Relaxed structures: P4/nmm CaHI(001) on I-4 Cu2ZnSnS4(001)

4 cells of CaHI(001) on 2 of Cu2ZnSnS4(001), with [010] along [110]; the film is strained by −4.9% and −4.9% in the plane and +7.4% along its normal. The learned potential PET-MAD placed the film on the substrate, for up to three pairs of terminations. DFT then relaxed up to 6 Å on each side of the interface, with the rest of the substrate held and the rest of the film rigid, and the same atoms of each slab alone.

The interface (24 Ca, 20 Cu, 24 H, 24 I, 40 S, 10 Sn and 10 Zn atoms), relaxed in r2SCAN+rVV10:
152
Lattice="5.3958 5.3958 0 -5.3958 5.3958 0 0 0 67.2" pbc="T T F"
Cu 2.668 2.717 7.261
Zn 0.033 10.752 7.433
S -1.291 3.991 7.821
S 1.276 6.786 7.816
S 1.306 1.464 8.216
S -1.312 9.31 8.212
Cu -0.228 2.874 9.433
Sn -2.445 5.202 9.408
Sn 2.458 5.595 9.398
Cu 0.237 7.917 9.43
S -1.304 1.371 10.804
S 1.247 4.002 10.802
S -1.238 6.794 10.808
S 1.303 9.428 10.8
Zn -2.701 2.701 12.11
Zn 2.698 2.699 12.082
Cu 0.001 5.392 12.125
Cu 5.391 5.397 12.093
S -1.393 4.125 13.401
S 4.003 4.125 13.401
S -4.003 6.666 13.401
S 1.393 6.666 13.401
Sn 0 2.698 14.793
Cu -2.698 5.396 14.793
Cu 2.698 5.396 14.793
Sn 0 8.094 14.793
S -3.968 4.091 16.186
S 1.427 4.091 16.186
S -1.427 6.701 16.186
S 3.968 6.701 16.186
Zn 0 0 17.485
Cu -2.698 2.698 17.485
Cu 2.698 2.698 17.485
Zn 0 5.396 17.485
S 1.305 1.427 18.785
S -1.305 3.968 18.785
S 1.305 6.823 18.785
S -1.305 9.364 18.785
Cu 0 2.698 20.178
Sn -2.698 5.396 20.178
Sn 2.698 5.396 20.178
Cu 0 8.094 20.178
S -1.27 1.393 21.57
S 1.27 4.003 21.57
S -1.27 6.789 21.57
S 1.27 9.399 21.57
Cu 0 0 22.87
Zn -2.698 2.698 22.87
Zn 2.698 2.698 22.87
Cu 0 5.396 22.87
S -1.393 4.125 24.17
S 4.003 4.125 24.17
S -4.003 6.666 24.17
S 1.393 6.666 24.17
Sn 0 2.698 25.562
Cu -2.698 5.396 25.562
Cu 2.698 5.396 25.562
Sn 0 8.094 25.562
S -3.968 4.091 26.954
S 1.427 4.091 26.954
S -1.427 6.701 26.954
S 3.968 6.701 26.954
Zn 0 0 28.24
Cu 2.696 2.697 28.24
Zn -0.002 5.395 28.267
Cu 2.697 8.093 28.254
S 1.222 1.511 29.52
S -1.222 9.279 29.518
S -1.375 4.016 29.578
S 1.373 6.774 29.577
Sn 2.74 5.233 30.922
Sn -2.74 5.555 30.924
Cu -0.052 2.796 31.01
Cu 0.055 7.997 31.011
S -1.183 1.235 32.332
S 1.159 9.576 32.334
S 1.449 3.841 32.404
S -1.447 6.947 32.405
Cu 0.001 5.394 32.48
Zn 2.662 8.079 32.724
I 1.339 1.358 35.325
I -1.355 4.051 35.299
I 4.044 4.06 35.325
I 1.343 6.764 35.296
Ca 1.359 4.041 36.948
Ca -1.372 6.772 36.948
Ca -1.343 1.349 36.964
Ca -4.065 4.071 36.964
H -2.705 2.709 38.226
H -0.006 2.715 38.234
H 2.691 2.709 38.245
H -2.699 5.407 38.231
H -0.006 5.408 38.203
H 2.685 5.408 38.23
H -0.006 8.099 38.232
H -0.006 0.012 38.253
Ca 1.343 1.361 39.501
Ca -1.354 4.059 39.497
Ca 4.04 4.058 39.5
Ca 1.341 6.755 39.498
I -1.355 1.361 41.168
I -4.053 4.059 41.168
I 1.342 4.059 41.168
I -1.355 6.756 41.168
I 1.344 1.361 44.647
I -1.354 4.059 44.647
I 4.042 4.059 44.647
I 1.344 6.757 44.647
Ca -1.354 1.361 46.336
Ca -4.052 4.058 46.336
Ca 1.344 4.058 46.336
Ca -1.354 6.756 46.336
H -0.005 0.01 47.614
H -2.703 2.708 47.614
H -0.004 2.707 47.613
H 2.693 2.708 47.614
H -2.701 5.405 47.613
H -0.005 5.406 47.614
H 2.694 5.405 47.613
H -0.003 8.103 47.613
Ca 1.344 1.362 48.89
Ca -1.354 4.059 48.89
Ca 4.042 4.059 48.89
Ca 1.344 6.757 48.89
I -1.355 1.361 50.576
I -4.053 4.059 50.576
I 1.342 4.059 50.576
I -1.355 6.756 50.576
I 1.344 1.361 54.055
I -1.354 4.059 54.055
I 4.042 4.059 54.055
I 1.344 6.757 54.055
Ca -1.354 1.361 55.745
Ca -4.052 4.058 55.745
Ca 1.344 4.058 55.745
Ca -1.354 6.756 55.745
H -0.005 0.01 57.013
H -2.703 2.708 57.013
H -0.006 2.708 57.012
H 2.693 2.708 57.013
H -2.704 5.405 57.012
H -0.005 5.405 57.013
H 2.692 5.405 57.012
H -0.006 8.103 57.012
Ca 1.343 1.361 58.287
Ca -1.355 4.058 58.287
Ca 4.041 4.058 58.287
Ca 1.343 6.756 58.287
I -1.355 1.36 59.964
I -4.053 4.058 59.964
I 1.343 4.058 59.964
I -1.355 6.756 59.964

The strained slab of P4/nmm CaHI(001) alone (24 Ca, 24 H and 24 I atoms), relaxed in r2SCAN+rVV10:
72
Lattice="5.3958 5.3958 0 -5.3958 5.3958 0 0 0 38.4" pbc="T T F"
I 1.341 1.358 6.857
I -1.354 4.059 6.859
I 4.038 4.061 6.856
I 1.339 6.757 6.859
Ca -1.357 1.363 8.534
Ca -4.055 4.061 8.535
Ca 1.342 4.059 8.536
Ca -1.357 6.758 8.534
H -0.007 0.01 9.808
H -2.705 2.709 9.809
H -0.007 2.709 9.806
H 2.691 2.709 9.808
H -2.705 5.405 9.807
H -0.007 5.407 9.806
H 2.69 5.406 9.807
H -0.007 8.103 9.807
Ca 1.342 1.36 11.078
Ca -1.355 4.058 11.076
Ca 4.04 4.058 11.077
Ca 1.342 6.756 11.077
I -1.354 1.36 12.748
I -4.052 4.058 12.748
I 1.344 4.058 12.748
I -1.354 6.756 12.748
I 1.345 1.36 16.227
I -1.353 4.058 16.227
I 4.043 4.058 16.227
I 1.345 6.756 16.227
Ca -1.352 1.36 17.916
Ca -4.05 4.058 17.916
Ca 1.345 4.058 17.916
Ca -1.353 6.755 17.916
H -0.004 0.009 19.194
H -2.701 2.707 19.194
H -0.002 2.706 19.193
H 2.694 2.707 19.194
H -2.7 5.404 19.193
H -0.004 5.405 19.194
H 2.696 5.404 19.193
H -0.002 8.102 19.193
Ca 1.345 1.361 20.47
Ca -1.353 4.059 20.47
Ca 4.043 4.059 20.47
Ca 1.345 6.756 20.47
I -1.354 1.36 22.156
I -4.052 4.058 22.156
I 1.344 4.058 22.156
I -1.354 6.756 22.156
I 1.345 1.36 25.635
I -1.353 4.058 25.635
I 4.043 4.058 25.635
I 1.345 6.756 25.635
Ca -1.352 1.36 27.325
Ca -4.05 4.058 27.325
Ca 1.345 4.058 27.325
Ca -1.353 6.755 27.325
H -0.004 0.009 28.593
H -2.702 2.707 28.593
H -0.005 2.707 28.592
H 2.694 2.707 28.593
H -2.703 5.405 28.592
H -0.004 5.405 28.593
H 2.693 5.404 28.592
H -0.005 8.102 28.592
Ca 1.344 1.36 29.867
Ca -1.354 4.058 29.867
Ca 4.042 4.058 29.867
Ca 1.344 6.755 29.867
I -1.354 1.359 31.544
I -4.052 4.057 31.544
I 1.344 4.057 31.544
I -1.354 6.755 31.544

The interface (24 Ca, 20 Cu, 24 H, 24 I, 40 S, 10 Sn and 10 Zn atoms), relaxed in r2SCAN+rVV10:
152
Lattice="5.3958 5.3958 0 -5.3958 5.3958 0 0 0 67.2" pbc="T T F"
Sn -2.011 4.812 7.053
Cu -0.123 2.827 7.972
S 1.45 4.235 8.171
S 3.944 6.588 8.172
S -4.053 4.078 8.273
S -1.204 6.821 8.255
Zn 2.673 2.724 9.344
Cu 0.039 0.102 9.444
Zn 2.616 7.963 9.428
Cu -0.026 5.345 9.505
S 4.023 4.155 10.789
S -3.949 6.685 10.844
S -1.45 4.073 10.859
S 1.371 6.588 10.878
Sn 0.007 2.693 12.185
Cu -2.689 5.389 12.227
Cu 2.738 5.356 12.221
Sn -0.009 8.102 12.169
S -3.968 4.091 13.619
S 1.427 4.091 13.619
S -1.427 6.701 13.619
S 3.968 6.701 13.619
Zn 0 0 14.919
Cu -2.698 2.698 14.919
Cu 2.698 2.698 14.919
Zn 0 5.396 14.919
S 1.305 1.427 16.219
S -1.305 3.968 16.219
S 1.305 6.823 16.219
S -1.305 9.364 16.219
Cu 0 2.698 17.611
Sn -2.698 5.396 17.611
Sn 2.698 5.396 17.611
Cu 0 8.094 17.611
S -1.27 1.393 19.004
S 1.27 4.003 19.004
S -1.27 6.789 19.004
S 1.27 9.399 19.004
Cu 0 0 20.304
Zn -2.698 2.698 20.304
Zn 2.698 2.698 20.304
Cu 0 5.396 20.304
S -1.393 4.125 21.604
S 4.003 4.125 21.604
S -4.003 6.666 21.604
S 1.393 6.666 21.604
Sn 0 2.698 22.996
Cu -2.698 5.396 22.996
Cu 2.698 5.396 22.996
Sn 0 8.094 22.996
S -3.968 4.091 24.388
S 1.427 4.091 24.388
S -1.427 6.701 24.388
S 3.968 6.701 24.388
Zn 0 0 25.688
Cu -2.698 2.698 25.688
Cu 2.698 2.698 25.688
Zn 0 5.396 25.688
S 1.305 1.427 26.988
S -1.305 3.968 26.988
S 1.305 6.823 26.988
S -1.305 9.364 26.988
Cu 0.018 2.702 28.388
Sn 2.678 5.369 28.403
Sn -2.625 5.473 28.386
Cu -0.152 7.931 28.351
S 1.1 9.497 29.498
S -1.427 1.551 29.736
S 1.313 3.938 29.793
S -1.237 6.74 29.951
Zn -3.04 3.042 31.018
Cu 0.183 5.376 31.217
Zn 2.707 2.765 31.284
Cu -4.853 5.041 31.4
S -1.19 3.758 32.316
Sn 3.923 6.465 32.388
S 1.46 6.805 32.425
S -1.175 9.408 32.55
S 1.336 1.388 32.605
Cu -2.792 5.048 32.943
I -3.927 4.002 35.507
I 1.457 4.018 35.487
I -1.228 6.705 35.464
I -1.234 1.313 35.582
Ca -3.902 6.715 37.147
Ca -1.247 9.38 37.148
Ca -1.225 4.039 37.161
Ca 1.439 6.694 37.159
H -2.583 2.66 38.418
H 0.117 2.659 38.419
H -5.28 5.357 38.41
H -2.578 5.366 38.434
H 0.111 5.363 38.444
H 2.813 5.354 38.425
H -2.579 8.052 38.435
H 0.109 8.053 38.427
Ca -1.233 1.31 39.692
Ca -3.933 4.01 39.692
Ca 1.464 4.008 39.7
Ca -1.234 6.708 39.716
I -1.234 4.009 41.365
I -3.932 6.707 41.365
I 1.464 6.707 41.365
I -1.234 9.405 41.365
I -1.233 1.312 44.844
I -3.93 4.01 44.844
I 1.465 4.01 44.844
I -1.233 6.708 44.844
Ca -1.232 4.009 46.533
Ca -3.93 6.707 46.533
Ca 1.466 6.707 46.533
Ca -1.232 9.405 46.533
H -2.58 2.658 47.81
H 0.117 2.659 47.811
H -5.278 5.356 47.81
H -2.581 5.357 47.811
H 0.118 5.356 47.81
H 2.815 5.357 47.811
H -2.58 8.053 47.81
H 0.117 8.055 47.811
Ca -1.232 1.312 49.087
Ca -3.93 4.01 49.087
Ca 1.466 4.01 49.087
Ca -1.232 6.708 49.087
I -1.234 4.009 50.773
I -3.932 6.707 50.773
I 1.464 6.707 50.773
I -1.234 9.405 50.773
I -1.233 1.312 54.252
I -3.93 4.01 54.252
I 1.465 4.01 54.252
I -1.233 6.708 54.252
Ca -1.232 4.009 55.942
Ca -3.93 6.707 55.942
Ca 1.466 6.707 55.942
Ca -1.232 9.405 55.942
H -2.582 2.658 57.209
H 0.116 2.658 57.21
H -5.28 5.356 57.209
H -2.581 5.356 57.21
H 0.116 5.356 57.209
H 2.814 5.356 57.21
H -2.582 8.054 57.209
H 0.116 8.054 57.21
Ca -1.234 1.311 58.484
Ca -3.931 4.009 58.484
Ca 1.464 4.009 58.484
Ca -1.233 6.707 58.484
I -1.233 4.008 60.161
I -3.931 6.706 60.161
I 1.464 6.706 60.161
I -1.233 9.404 60.161
